Relaxed point defects in InGa2O3N (R3m)

Each is one defect in a periodic cell, named by the atoms that it adds and removes. Nearby atoms may have rearranged, and its site needn't be the most stable one. Unless it was free, the lattice is the bulk crystal's, which may come from another functional.

O in place of one Ga atom (Ga17In9N9O28, charge -1), loosely relaxed in r2SCAN:
63
Lattice="-4.9393 -8.5552 0 4.9393 -8.5552 0 1.6464 -4.7529 8.5884" pbc="T T T"
In 1.659 -8.537 0.084
O 1.625 -10.489 1.048
O 0.04 -13.298 1.078
O -1.641 -10.405 1.079
O -3.296 -7.611 1.09
O -0.034 -7.58 1.105
O 1.586 -4.773 1.109
O -1.64 -4.748 1.098
O -0.004 -1.901 1.064
O 3.337 -7.618 1.185
Ga 4.962 -10.61 2.949
Ga 1.783 -16.105 2.971
Ga -0.008 -13.29 2.977
Ga 3.294 -13.306 3.035
Ga -1.635 -10.459 2.991
Ga 1.622 -10.468 2.968
Ga 0.002 -7.601 3.028
Ga 1.646 -4.766 3.018
Ga 3.245 -7.574 3.253
N 0.072 -17.167 3.506
N 1.626 -14.254 3.481
N -1.633 -14.193 3.486
N -3.272 -11.418 3.476
N 0.001 -11.408 3.498
N 3.274 -11.386 3.467
N -1.632 -8.566 3.498
N 1.597 -8.603 3.465
N -0.003 -5.705 3.513
O 0.425 -17.371 4.793
O 3.124 -7.513 5.386
Ga -1.671 -14.252 5.534
Ga 1.632 -14.232 5.534
O 3.274 -13.282 5.543
Ga -3.321 -11.387 5.524
Ga -0.021 -11.403 5.519
Ga 3.268 -11.389 5.538
Ga -1.675 -8.546 5.523
Ga 1.63 -8.547 5.529
Ga -0.018 -5.695 5.537
O -0.013 -13.294 5.64
O 4.903 -10.585 5.616
O -1.665 -10.456 5.583
O 1.625 -10.462 5.641
O -0.021 -7.6 5.617
O 1.621 -4.73 5.615
O 1.771 -16.041 5.69
O 1.655 -19.962 7.548
O 3.322 -17.146 7.526
O -1.671 -14.252 7.533
O 4.906 -14.239 7.536
O -0.027 -11.393 7.535
O 1.638 -8.549 7.53
O 1.673 -14.179 7.553
O 3.281 -11.44 7.569
O -0.034 -17.139 7.665
In 1.616 -16.16 8.406
In -1.625 -16.174 8.532
In -0.003 -13.305 8.536
In 6.561 -13.295 8.549
In -0.011 -7.606 8.531
In 3.286 -19.004 8.584
In 1.639 -10.453 8.55
In 4.934 -10.45 8.572

O in place of one Ga atom (Ga17In9N9O28, charge -3), relaxed in r2SCAN:
63
Lattice="-4.9393 -8.5552 0 4.9393 -8.5552 0 1.6464 -4.7529 8.5884" pbc="T T T"
In -0.028 -11.415 0.035
In -0.008 -5.678 0.068
In 0.025 -17.053 0.453
O 3.12 -7.408 1.041
O 0.029 -13.324 1.075
O 1.663 -10.47 1.11
O -1.656 -10.393 1.124
O -0.022 -7.619 1.094
O -3.048 -7.471 1.146
O -1.644 -4.697 1.096
O 1.624 -4.75 1.097
O 0.002 -2.054 1.143
N 0.005 -16.768 2.838
Ga -0.004 -13.271 2.971
Ga 3.281 -13.342 3.028
Ga 4.947 -10.773 3.032
Ga -1.658 -10.445 3.029
Ga -0.001 -7.625 3.005
Ga 1.667 -4.776 3.02
Ga 1.669 -10.449 3.066
Ga 3.231 -7.444 3.096
Ga 1.723 -16.049 3.19
N -1.623 -14.132 3.531
N 1.629 -14.137 3.52
N -3.238 -11.472 3.534
N 3.259 -11.504 3.533
N -0.006 -11.389 3.507
N -1.601 -8.575 3.519
N 1.644 -8.538 3.46
N -0.005 -5.725 3.504
O -0.11 -17.764 3.932
O 1.716 -16.089 5.378
Ga 0.002 -11.379 5.531
Ga 3.294 -11.431 5.546
O 1.649 -10.425 5.493
Ga -1.693 -8.529 5.537
Ga 1.698 -8.511 5.515
O 3.203 -7.501 5.453
Ga -1.656 -14.256 5.593
Ga 1.629 -14.277 5.556
Ga -3.289 -11.453 5.585
O -1.664 -10.453 5.637
Ga 0.008 -5.706 5.588
O 1.634 -4.786 5.573
O 3.298 -13.356 5.679
O -0.01 -13.281 5.742
O 0 -7.597 5.687
O 4.948 -10.785 5.939
O 3.265 -17.088 7.534
O 3.09 -11.438 7.525
O 0.044 -11.327 7.511
O 1.658 -8.576 7.518
O 1.787 -20.1 7.642
O 1.652 -14.288 7.566
O -1.728 -14.218 7.635
O 5.01 -14.201 7.634
O 0.018 -17.058 7.655
In 4.931 -10.475 8.243
In -1.621 -16.166 8.526
In -0.007 -13.279 8.499
In 0.007 -7.584 8.491
In 3.293 -13.3 8.578
In -1.623 -10.438 8.572

O in place of one Ga atom (Ga17In9N9O28, charge -5), loosely relaxed in r2SCAN:
63
Lattice="-4.9393 -8.5552 0 4.9393 -8.5552 0 1.6464 -4.7529 8.5884" pbc="T T T"
In -3.221 -5.681 0.01
In 0.005 -5.684 0.06
In 0.056 -17.031 0.484
O 3.147 -7.445 0.923
O 0.056 -13.315 1.058
O 1.635 -10.456 1.063
O -1.639 -10.421 1.094
O 0.027 -7.626 1.085
O -1.616 -4.707 1.073
O 1.631 -4.72 1.109
O 0.007 -2.048 1.077
O -2.928 -7.447 1.187
N 0.083 -16.993 2.728
Ga -0.018 -13.333 2.952
Ga 3.299 -13.337 3.012
Ga 1.631 -10.473 3.03
Ga -1.681 -10.448 2.998
Ga 0.041 -7.614 3.003
Ga 1.669 -4.746 3.014
Ga 1.72 -16.13 3.134
Ga 4.824 -10.316 3.192
N 3.247 -11.504 3.408
N 1.623 -8.566 3.445
N -1.614 -14.225 3.519
N 1.635 -14.207 3.483
N -3.338 -11.351 3.533
N -0.056 -11.439 3.457
N -1.572 -8.583 3.501
Ga 3.422 -7.735 3.535
N 0.009 -5.716 3.49
O 3.772 -9.442 4.746
O 1.747 -16.112 5.412
Ga 3.327 -11.204 5.429
Ga 1.686 -14.277 5.51
Ga -3.222 -11.449 5.549
Ga -0.04 -11.422 5.514
O 1.516 -10.501 5.471
Ga 1.792 -8.636 5.482
Ga -1.622 -8.509 5.517
O 1.654 -4.754 5.548
Ga -1.646 -14.139 5.596
O 3.293 -13.309 5.609
O -1.644 -10.434 5.628
O 0.041 -7.603 5.629
O 3.058 -7.329 5.597
Ga 0.009 -5.688 5.571
O 0.029 -13.298 5.684
O 5.021 -11.129 6.124
O 3.31 -17.091 7.523
O 1.656 -14.29 7.53
O 4.992 -14.237 7.549
O 0.039 -11.371 7.51
O 3.036 -11.383 7.47
O 1.661 -8.623 7.489
O 0.017 -17.098 7.634
O 1.925 -20.122 7.678
O -1.681 -14.16 7.658
In 4.96 -10.536 8.223
In 0.037 -13.28 8.531
In 3.318 -13.269 8.478
In 0.041 -7.57 8.497
In 3.297 -7.602 8.478
In 1.634 -16.183 8.57

O in place of one Ga atom (Ga17In9N9O28, charge +2, atomic moments summing to 0.6 μB), loosely relaxed in r2SCAN:
63
Lattice="-4.9393 -8.5552 0 4.9393 -8.5552 0 1.6464 -4.7529 8.5884" pbc="T T T"
In 0.005 -11.449 0.106
In 1.669 -8.552 0.1
In -1.686 -8.545 0.141
O -3.35 -7.579 0.967
O -1.635 -4.775 1.048
O 1.655 -4.775 1.039
O 0.01 -1.903 1.022
O 0.01 -13.356 1.13
O -1.678 -10.496 1.122
O 1.684 -10.486 1.113
O 0.004 -7.559 1.111
O 3.317 -7.583 1.074
Ga 3.559 -13.183 2.913
Ga 4.977 -10.473 2.935
O 1.678 -15.498 2.994
Ga -0.235 -13.194 2.999
Ga -1.679 -10.49 3.027
Ga 1.669 -10.456 3.031
Ga 0.067 -7.581 3.015
Ga 3.264 -7.59 2.975
Ga 1.656 -4.758 2.962
N 1.718 -14.329 3.143
N -1.687 -14.279 3.51
N -3.304 -11.434 3.488
N 0.005 -11.393 3.498
N 3.324 -11.404 3.48
N 1.665 -8.558 3.49
N 0.047 -5.707 3.505
N -0.212 -17.236 3.58
N -1.416 -8.675 3.585
O 0.114 -13.401 5.371
O 3.175 -13.399 5.417
O 1.65 -16.098 5.524
Ga -1.643 -14.283 5.54
Ga -3.311 -11.419 5.515
Ga 0.018 -11.426 5.526
Ga 3.288 -11.435 5.509
Ga 1.652 -8.559 5.512
Ga -0.015 -5.714 5.535
Ga 0.019 -17.106 5.562
O -1.648 -10.473 5.596
O 1.658 -10.466 5.561
O 4.921 -10.463 5.625
Ga -1.662 -8.55 5.567
O 0 -7.605 5.622
O 3.298 -7.618 5.646
O 1.643 -4.771 5.643
Ga 1.638 -14.293 5.922
O 1.62 -19.945 7.487
O 0.06 -17.099 7.535
O 3.253 -17.111 7.536
O -1.567 -14.251 7.492
O 4.875 -14.233 7.507
O 0.03 -11.486 7.473
O 3.284 -11.5 7.483
O 1.639 -8.576 7.505
O 1.629 -14.26 7.736
In -1.646 -10.49 8.476
In 1.658 -10.483 8.475
In 4.93 -10.475 8.49
In 0 -7.603 8.503
In 3.301 -7.613 8.494
In 1.655 -4.75 8.475

O in place of one Ga atom (Ga17In9N9O28, charge -2, atomic moments summing to 0.8 μB), loosely relaxed in r2SCAN:
63
Lattice="-4.9393 -8.5552 0 4.9393 -8.5552 0 1.6464 -4.7529 8.5884" pbc="T T T"
In 1.67 -14.244 0.047
In 1.639 -8.55 0.033
In -0.017 -5.678 0.044
In 0.018 -17.075 0.142
O 0.009 -13.32 1.062
O 1.659 -10.48 1.092
O -1.653 -10.405 1.118
O -0.037 -7.604 1.107
O 3.244 -7.506 1.065
O 1.625 -4.764 1.09
O -1.633 -4.696 1.111
O -3.197 -7.573 1.159
O -0.005 -1.912 1.151
Ga -0.01 -13.267 2.959
Ga 4.943 -10.775 3.015
Ga 1.644 -10.458 3.035
Ga -1.65 -10.445 3.03
Ga -0.009 -7.616 3.017
Ga 1.663 -4.776 3.008
Ga 3.288 -13.314 3.051
Ga 3.161 -7.455 3.084
N 0.002 -16.722 3.222
Ga 1.79 -16.018 3.178
N 1.618 -8.56 3.45
N -1.628 -14.148 3.502
N 1.634 -14.129 3.494
N -3.254 -11.467 3.513
N 3.261 -11.454 3.529
N -0.004 -11.395 3.503
N -1.6 -8.573 3.511
N -0.001 -5.715 3.506
O 0.023 -17.771 4.059
O 1.754 -16.061 5.399
O 3.184 -7.52 5.414
Ga -0.005 -11.387 5.534
O 1.64 -10.432 5.549
Ga -1.683 -8.532 5.544
Ga 1.68 -8.521 5.523
Ga -1.646 -14.273 5.559
Ga 1.631 -14.257 5.56
O 3.291 -13.335 5.631
Ga -3.286 -11.442 5.562
Ga 3.287 -11.422 5.564
O -1.658 -10.451 5.58
Ga 0.006 -5.699 5.564
O 1.648 -4.782 5.597
O -0.011 -13.283 5.709
O 0.003 -7.597 5.674
O 4.945 -10.814 5.957
O 3.28 -17.116 7.535
O 0.007 -11.351 7.539
O 1.656 -8.55 7.542
O 1.811 -20.039 7.596
O 0 -17.058 7.635
O -1.69 -14.254 7.588
O 1.653 -14.262 7.569
O 4.968 -14.214 7.59
O 3.116 -11.456 7.567
In 4.939 -10.469 8.252
In -0.012 -13.29 8.533
In -0.002 -7.588 8.498
In -1.618 -16.173 8.553
In 1.618 -16.171 8.567

O in place of one Ga atom (Ga17In9N9O28, charge -4, atomic moments summing to 0.9 μB), loosely relaxed in r2SCAN:
63
Lattice="-4.9393 -8.5552 0 4.9393 -8.5552 0 1.6464 -4.7529 8.5884" pbc="T T T"
In -3.214 -5.683 0.031
In -0.006 -5.667 0.068
In 0.079 -17.057 0.466
O 3.13 -7.44 1.039
O 0.052 -13.321 1.056
O 1.645 -10.465 1.072
O -1.638 -10.408 1.104
O -0.004 -7.617 1.088
O -1.619 -4.677 1.095
O 1.632 -4.738 1.11
O 0.008 -2.069 1.078
O -2.939 -7.477 1.177
N 0.056 -16.994 2.737
Ga -0.013 -13.289 2.948
Ga 3.297 -13.307 3.047
Ga -1.678 -10.432 3.013
Ga 1.622 -10.447 3.04
Ga 0.008 -7.595 2.997
Ga 1.65 -4.706 3.033
Ga 4.88 -10.335 3.105
Ga 3.323 -7.559 3.148
Ga 1.701 -16.123 3.155
N 3.257 -11.433 3.431
N 1.617 -8.532 3.425
N -1.624 -14.164 3.484
N 1.627 -14.176 3.484
N -0.049 -11.413 3.472
N -1.576 -8.572 3.52
N -0.001 -5.696 3.496
N -3.336 -11.335 3.555
O 3.741 -9.619 4.71
O 1.73 -16.113 5.385
Ga 1.791 -8.592 5.45
O 3.24 -7.461 5.426
Ga 1.653 -14.282 5.516
Ga -0.037 -11.408 5.522
O 1.533 -10.488 5.486
Ga -1.632 -8.51 5.526
O 1.677 -4.797 5.522
Ga -1.628 -14.239 5.569
O 3.283 -13.307 5.586
Ga -3.219 -11.479 5.598
Ga 3.308 -11.32 5.554
O -1.651 -10.441 5.639
Ga 0.009 -5.677 5.582
O 0.009 -13.293 5.716
O 0.051 -7.581 5.66
O 5.036 -11.121 6.168
O 3.308 -17.089 7.521
O 1.671 -14.292 7.527
O 3.051 -11.422 7.531
O 0.042 -11.349 7.52
O 1.698 -8.598 7.467
O -1.688 -14.231 7.614
O 4.994 -14.183 7.583
O 1.92 -20.143 7.709
O 0.023 -17.108 7.65
In 4.971 -10.527 8.278
In -1.614 -16.18 8.522
In 0.022 -13.286 8.483
In 0.046 -7.566 8.457
In 1.634 -16.179 8.572
In 3.299 -13.289 8.564

O in place of one In atom (Ga18In8N9O28, charge +1), loosely relaxed in r2SCAN:
63
Lattice="-4.9393 -8.5552 0 4.9393 -8.5552 0 1.6464 -4.7529 8.5884" pbc="T T T"
In -1.604 -8.49 0.055
In -3.214 -5.7 0.052
O 0.002 -13.365 0.994
O -1.692 -10.43 0.994
O 1.642 -4.757 1.022
O 1.626 -10.469 1.113
O 0.041 -7.6 1.118
O 3.166 -7.518 1.066
O -1.622 -4.721 1.118
O 0.015 -2.058 1.064
O -3.116 -7.503 1.21
Ga 0.01 -13.309 2.933
Ga -1.639 -10.454 2.934
Ga 4.933 -10.445 2.9
Ga 3.302 -7.624 2.901
Ga 1.623 -4.77 2.912
Ga 3.297 -13.292 3.05
Ga 1.664 -16.158 3.074
Ga 1.659 -10.451 3.072
Ga 0.019 -7.617 3.051
N -1.638 -14.259 3.365
N -3.287 -11.406 3.367
N -0.02 -17.125 3.547
N 1.619 -14.23 3.527
N -0.028 -11.428 3.485
N 3.333 -11.379 3.536
N -1.632 -8.601 3.529
N 1.691 -8.539 3.537
N 0.006 -5.703 3.48
Ga -1.674 -14.235 5.268
Ga -3.286 -11.444 5.269
O 3.256 -13.323 5.542
Ga -0.034 -11.428 5.536
Ga 3.307 -11.408 5.541
O 1.617 -10.472 5.537
Ga 1.653 -8.542 5.541
O -0.031 -7.627 5.546
Ga -0.031 -5.72 5.502
O 1.639 -4.758 5.473
Ga -0.003 -17.112 5.563
O 1.645 -16.161 5.63
Ga 1.603 -14.253 5.559
Ga -1.662 -8.598 5.559
O -0.095 -13.35 5.714
O -1.729 -10.52 5.716
O 5.063 -10.519 5.812
O 3.301 -7.466 5.812
O 4.891 -14.283 7.42
O 3.311 -17.141 7.544
O 1.63 -14.229 7.545
O 0.015 -11.401 7.536
O 3.248 -11.418 7.489
O 1.615 -8.588 7.488
O 1.832 -20.457 7.62
O -0.018 -17.123 7.55
O -1.982 -13.85 7.621
O -2.994 -13.136 8.218
In 1.661 -16.153 8.52
In 4.914 -10.515 8.525
In 3.232 -7.601 8.525
In 4.962 -16.094 8.564
In 3.358 -13.321 8.566
In 1.648 -10.455 8.58

O in place of one In atom (Ga18In8N9O28, charge -1), loosely relaxed in r2SCAN:
63
Lattice="-4.9393 -8.5552 0 4.9393 -8.5552 0 1.6464 -4.7529 8.5884" pbc="T T T"
In 1.64 -8.492 0.044
In -3.302 -5.78 0.01
In 3.232 -5.74 0.053
O 0.014 -13.344 1.062
O -1.605 -10.461 1.08
O 1.686 -10.45 1.055
O -0.081 -7.604 1.074
O -3.144 -7.539 1.116
O -1.656 -4.74 1.077
O 1.61 -4.71 1.088
O -0.029 -2.053 1.068
O 2.966 -7.437 1.23
Ga 4.937 -10.454 2.918
Ga 1.654 -16.172 2.972
Ga 0.04 -13.319 3.04
Ga 3.305 -13.301 2.986
Ga -1.634 -10.447 2.978
Ga 1.65 -10.45 3.034
Ga -0.018 -7.613 2.966
Ga 1.702 -4.77 3.007
Ga 3.289 -7.617 3.056
N -3.28 -11.396 3.438
N 0.015 -5.714 3.442
N 0.025 -17.137 3.501
N -1.586 -14.261 3.504
N 1.693 -14.271 3.514
N -0.009 -11.395 3.485
N 3.302 -11.407 3.521
N 1.585 -8.554 3.533
N -1.628 -8.568 3.565
Ga -3.306 -11.462 5.399
Ga 0.055 -5.655 5.412
O 1.719 -4.785 5.433
Ga 0.009 -17.156 5.528
Ga -1.561 -14.301 5.516
Ga 1.69 -14.256 5.538
O 0.077 -13.268 5.526
Ga -0.023 -11.391 5.522
Ga 3.293 -11.406 5.542
Ga 1.609 -8.549 5.535
O 3.287 -7.683 5.482
O 1.626 -10.459 5.568
Ga -1.66 -8.55 5.565
O 1.635 -16.16 5.677
O 3.352 -13.323 5.652
O -1.729 -10.485 5.741
O 4.979 -10.505 5.669
O -0.036 -7.496 5.818
O -1.36 -14.443 7.366
O 1.429 -20.321 7.532
O -0.003 -17.182 7.542
O 1.715 -14.236 7.541
O 5.148 -13.832 7.517
O -0.01 -11.392 7.502
O 3.229 -11.376 7.514
O 1.648 -8.574 7.497
O 3.304 -17.149 7.569
O 6.328 -13.146 8.013
In 1.639 -16.165 8.525
In -0.071 -13.319 8.517
In 0.042 -7.577 8.54
In 1.62 -10.444 8.576
In 3.266 -7.552 8.557

O in place of one In atom (Ga18In8N9O28, charge -3), loosely relaxed in r2SCAN:
63
Lattice="-4.9393 -8.5552 0 4.9393 -8.5552 0 1.6464 -4.7529 8.5884" pbc="T T T"
O 0.008 -7.661 1.031
O -1.664 -4.697 1.02
O 0.005 -13.298 1.06
O -1.628 -10.476 1.063
O 1.606 -10.475 1.064
O 3.073 -7.506 1.135
O 1.64 -4.745 1.079
O -0.011 -2.106 1.133
O -3.627 -8.239 1.204
O -2.634 -7.052 1.205
Ga 3.232 -13.347 2.95
Ga -0.028 -13.337 2.993
Ga -1.687 -10.467 2.974
Ga 1.62 -10.47 2.983
Ga 4.903 -10.485 2.979
Ga -0.047 -7.632 2.96
Ga 3.243 -7.626 2.976
Ga 1.623 -4.764 3.036
Ga 1.558 -16.236 3.059
N -0.051 -5.728 3.449
N -1.662 -14.277 3.499
N 1.594 -14.301 3.504
N -3.307 -11.405 3.516
N -0.038 -11.418 3.45
N 3.245 -11.447 3.467
N -1.686 -8.585 3.497
N 1.589 -8.581 3.47
N -0.095 -17.161 3.556
Ga -0.074 -17.151 5.543
Ga -1.671 -14.276 5.532
Ga 1.61 -14.272 5.512
O -0.012 -13.291 5.525
O 3.242 -13.313 5.529
Ga -0.013 -11.41 5.465
Ga 3.251 -11.429 5.485
O 1.623 -10.467 5.512
Ga -1.673 -8.556 5.492
Ga 1.604 -8.576 5.485
O -0.027 -7.631 5.519
Ga -0.038 -5.718 5.526
O 1.609 -4.776 5.474
O 1.592 -16.189 5.584
Ga -3.32 -11.428 5.555
O -1.645 -10.451 5.617
O 4.884 -10.497 5.569
O 3.226 -7.639 5.552
O -1.498 -14.357 7.404
O 4.801 -14.329 7.416
O 0.041 -11.407 7.431
O 1.629 -19.861 7.453
O -0.045 -17.143 7.517
O 3.284 -17.05 7.475
O 1.639 -14.266 7.487
O 3.235 -11.396 7.473
O 1.619 -8.6 7.47
In -1.682 -10.43 8.363
In 1.62 -16.163 8.527
In -0.063 -13.324 8.483
In 3.359 -13.312 8.52
In 0.04 -7.517 8.535
In 3.228 -7.543 8.54
In 1.63 -10.465 8.587
In 4.952 -10.54 8.556

O in place of one In atom (Ga18In8N9O28, charge -5), loosely relaxed in r2SCAN:
63
Lattice="-4.9393 -8.5552 0 4.9393 -8.5552 0 1.6464 -4.7529 8.5884" pbc="T T T"
In 3.348 -11.253 0.105
In 1.799 -8.584 0.094
O 0.019 -13.3 1.042
O 1.385 -10.598 1.008
O -1.633 -10.444 1.042
O 1.727 -4.715 0.987
O -0.009 -7.604 1.072
O -3.103 -7.491 1.098
O -1.654 -4.76 1.073
O 2.847 -7.137 1.165
O 0.194 -2.549 1.172
O 3.346 -9.495 1.777
Ga 4.841 -10.372 2.838
Ga 3.328 -7.75 2.832
Ga 1.72 -16.12 2.942
Ga 1.802 -10.372 2.867
Ga 1.718 -4.715 2.933
Ga 0.024 -13.285 2.972
Ga 3.342 -13.305 3.005
Ga -1.611 -10.45 2.971
Ga 0.033 -7.569 3.005
N 0.062 -11.374 3.443
N 0.123 -17.046 3.508
N -1.587 -14.256 3.499
N 1.681 -14.245 3.495
N 3.307 -11.459 3.543
N -3.256 -11.364 3.502
N -1.614 -8.536 3.493
N 1.617 -8.524 3.539
N 0.061 -5.672 3.45
Ga 0.031 -17.093 5.444
Ga 0.054 -11.374 5.445
Ga -1.613 -14.249 5.488
Ga 1.682 -14.224 5.522
O 0.059 -13.254 5.542
O 3.328 -13.321 5.521
Ga -3.268 -11.381 5.49
Ga 3.297 -11.411 5.495
O -1.572 -10.427 5.542
Ga -1.597 -8.538 5.523
Ga 1.647 -8.55 5.493
O 0.009 -7.567 5.513
O 1.668 -4.739 5.55
O 1.67 -10.442 5.583
O 4.922 -10.429 5.583
O 3.308 -7.631 5.585
Ga 0.042 -5.679 5.574
O 1.695 -16.131 5.687
O 1.697 -19.782 7.389
O 0.01 -17.106 7.434
O -1.466 -14.304 7.389
O 3.266 -11.434 7.439
O 1.608 -8.563 7.437
O 3.383 -17.114 7.494
O 4.83 -14.323 7.463
O 1.68 -14.177 7.492
O 0.055 -11.373 7.471
In 0.054 -19.026 8.409
In 1.629 -16.169 8.378
In -1.629 -16.108 8.403
In -0.023 -13.282 8.517
In -1.635 -10.485 8.516
In 1.691 -10.428 8.566

O in place of one In atom (Ga18In8N9O28, charge -2, atomic moments summing to 0.9 μB), loosely relaxed in r2SCAN:
63
Lattice="-4.9393 -8.5552 0 4.9393 -8.5552 0 1.6464 -4.7529 8.5884" pbc="T T T"
O -0.038 -7.639 1.032
O -1.719 -4.802 1.024
O 0.01 -13.306 1.067
O 1.618 -10.469 1.074
O -1.633 -10.435 1.065
O -4.098 -8.464 1.111
O -3.091 -7.461 1.115
O 3.017 -7.448 1.145
O 1.655 -4.736 1.073
O -0.049 -2.266 1.156
Ga -0.014 -13.318 2.986
Ga 3.284 -13.31 2.955
Ga -1.667 -10.46 2.982
Ga 1.636 -10.462 2.99
Ga 4.925 -10.489 2.978
Ga -0.001 -7.612 2.967
Ga 3.256 -7.587 2.969
Ga 1.646 -4.748 3.029
Ga 1.641 -16.169 3.202
N -0.042 -17.119 3.474
N -1.636 -14.25 3.519
N 1.634 -14.253 3.483
N -3.288 -11.392 3.518
N -0.021 -11.414 3.457
N 3.261 -11.423 3.477
N -1.646 -8.571 3.485
N 1.626 -8.571 3.477
N -0.019 -5.713 3.456
O 1.619 -16.171 5.489
Ga 1.654 -14.241 5.507
O 3.276 -13.294 5.53
Ga -3.316 -11.404 5.55
Ga -0.005 -11.406 5.472
Ga 3.261 -11.408 5.488
O 1.618 -10.466 5.534
O 4.886 -10.444 5.53
Ga -1.635 -8.561 5.505
Ga 1.63 -8.572 5.489
O -0.003 -7.627 5.522
Ga -0.013 -5.71 5.548
O 1.625 -4.756 5.504
Ga -0.048 -17.12 5.554
Ga -1.659 -14.252 5.554
O 0.024 -13.287 5.591
O -1.624 -10.449 5.602
O 3.264 -7.623 5.555
O 1.608 -19.813 7.433
O -1.523 -14.315 7.45
O 4.809 -14.345 7.43
O -0.014 -17.098 7.512
O 3.266 -17.058 7.469
O 1.697 -14.301 7.47
O 0.013 -11.401 7.483
O 3.244 -11.393 7.462
O 1.631 -8.596 7.462
In 0.04 -13.341 8.404
In -1.694 -10.438 8.381
In 3.38 -13.308 8.521
In 4.941 -10.504 8.542
In 0.015 -7.558 8.515
In 3.235 -7.54 8.547
In 1.633 -16.165 8.571
In 1.649 -10.449 8.584

O in place of one In atom (Ga18In8N9O28, charge -4, atomic moments summing to 0.9 μB), loosely relaxed in r2SCAN:
63
Lattice="-4.9393 -8.5552 0 4.9393 -8.5552 0 1.6464 -4.7529 8.5884" pbc="T T T"
In 1.738 -8.574 0.041
In 3.358 -11.28 0.056
O 0.013 -13.293 1.046
O 1.42 -10.571 1.015
O -1.62 -10.452 1.046
O 1.74 -4.799 1.018
O 0.015 -7.598 1.073
O -3.094 -7.49 1.097
O 3.073 -7.347 1.129
O -1.654 -4.757 1.058
O 0.192 -2.55 1.172
O 3.389 -9.488 1.771
Ga 1.715 -16.108 2.939
Ga 1.695 -10.381 2.903
Ga 4.93 -10.376 2.866
Ga 3.321 -7.665 2.949
Ga 0.017 -13.285 2.973
Ga 3.329 -13.28 2.985
Ga -1.615 -10.438 2.978
Ga 0.013 -7.555 3.01
Ga 1.695 -4.715 2.957
N 0.121 -17.041 3.513
N -1.606 -14.251 3.498
N 1.677 -14.228 3.486
N -3.251 -11.367 3.505
N 0.041 -11.377 3.453
N 3.296 -11.389 3.475
N -1.622 -8.527 3.493
N 1.61 -8.516 3.52
N 0.036 -5.656 3.461
Ga 0.038 -17.093 5.461
Ga -1.624 -14.249 5.51
Ga 1.671 -14.212 5.508
O 0.039 -13.257 5.524
O 3.312 -13.266 5.489
Ga -3.262 -11.383 5.502
Ga 0.042 -11.377 5.465
Ga 3.3 -11.375 5.49
O -1.575 -10.418 5.528
Ga -1.604 -8.529 5.523
Ga 1.643 -8.545 5.493
O 0.011 -7.563 5.514
O 3.307 -7.634 5.538
O 1.662 -4.74 5.545
O 1.669 -10.442 5.564
O 4.925 -10.435 5.559
Ga 0.025 -5.666 5.569
O 1.691 -16.119 5.696
O 1.7 -19.778 7.387
O 0.006 -17.129 7.445
O -1.469 -14.333 7.397
O 1.629 -8.571 7.436
O 3.381 -17.114 7.496
O 4.795 -14.325 7.455
O 1.666 -14.174 7.482
O 0.055 -11.38 7.467
O 3.277 -11.423 7.46
In 0.065 -19.061 8.446
In 1.637 -16.17 8.385
In -1.612 -16.136 8.43
In -0.038 -13.29 8.518
In -1.641 -10.488 8.517
In 1.678 -10.431 8.562

N in place of one Ga atom (Ga17In9N10O27, charge +2), loosely relaxed in r2SCAN:
63
Lattice="-4.9393 -8.5552 0 4.9393 -8.5552 0 1.6464 -4.7529 8.5884" pbc="T T T"
In -0.008 -11.412 0.041
In -1.694 -8.535 0.049
In 3.298 -5.722 0.014
In 1.635 -2.842 0.013
In 1.643 -14.317 0.062
In 3.326 -11.413 0.094
In 1.658 -8.533 0.073
O -3.391 -7.667 0.837
O 1.601 -4.783 1.033
O 1.648 -10.456 1.09
O 3.351 -7.626 1.086
O -0.021 -7.55 1.105
O -1.602 -4.813 1.112
O 0.016 -1.843 1.095
O 0.005 -13.322 1.152
O -1.653 -10.446 1.151
Ga 1.638 -4.762 2.943
Ga 3.366 -13.38 3.032
Ga 1.659 -10.457 2.996
Ga 5.026 -10.429 3.032
Ga 0.005 -7.513 3.025
Ga 3.367 -7.548 3.023
Ga -0.047 -13.363 3.073
Ga -1.712 -10.481 3.071
N 1.668 -16.15 3.304
N 1.659 -14.784 3.388
N -2.112 -8.276 3.367
N 0.442 -16.854 3.472
N -1.697 -14.24 3.493
N -3.296 -11.466 3.494
N 0.016 -11.403 3.488
N 3.308 -11.415 3.453
N 1.663 -8.551 3.454
N 0.058 -5.68 3.538
O 0.089 -13.365 5.362
O 3.205 -13.353 5.395
O 4.921 -10.355 5.367
O -1.647 -10.346 5.357
O -0.081 -7.67 5.388
O 3.373 -7.67 5.382
Ga -1.641 -14.284 5.496
Ga -3.309 -11.391 5.497
Ga 0.029 -11.394 5.485
Ga 3.294 -11.401 5.476
Ga 1.66 -8.561 5.479
Ga -0.013 -5.716 5.532
O 1.674 -10.443 5.64
Ga 0.074 -17.07 5.661
O 1.647 -4.753 5.733
Ga 1.651 -14.288 5.758
Ga -1.655 -8.549 5.796
O 1.697 -16.145 5.892
O 1.605 -19.823 7.416
O -1.55 -14.367 7.418
O -0.032 -11.425 7.416
O 4.857 -14.315 7.482
O 3.356 -11.463 7.459
O 1.628 -8.477 7.464
O -0.022 -17.125 7.586
O 1.63 -14.195 7.641
O 3.349 -17.161 7.665
In 1.656 -4.749 8.325
In 1.64 -10.464 8.387
